Relaxed crystal structures

Sc3Bi2Te (Cmcm), relaxed in r2SCAN+rVV10:
{"group": "Cmcm", "cell": {"a": 12.693, "b": 7.318, "c": 6.895}, "sites": [["Sc", "4a", 0, 0, 0], ["Sc", "8e", 0.3323, 0, 0], ["Te", "4c", 0, 0.3345, 0.25], ["Bi", "8g", 0.3337, 0.3333, 0.25]]}

Sc5GaTe4 (Cmcm), relaxed in r2SCAN+rVV10:
{"group": "Cmcm", "cell": {"a": 4.01, "b": 35.743, "c": 6.92}, "sites": [["Sc", "4a", 0, 0, 0], ["Sc", "8f", 0, 0.2068, -0.0015], ["Sc", "8f", 0, 0.3989, 0.0014], ["Ga", "4c", 0, 0.267, 0.25], ["Te", "4c", 0, 0.0664, 0.25], ["Te", "4c", 0, 0.4655, 0.25], ["Te", "4c", 0, 0.6677, 0.25], ["Te", "4c", 0, 0.8637, 0.25]]}
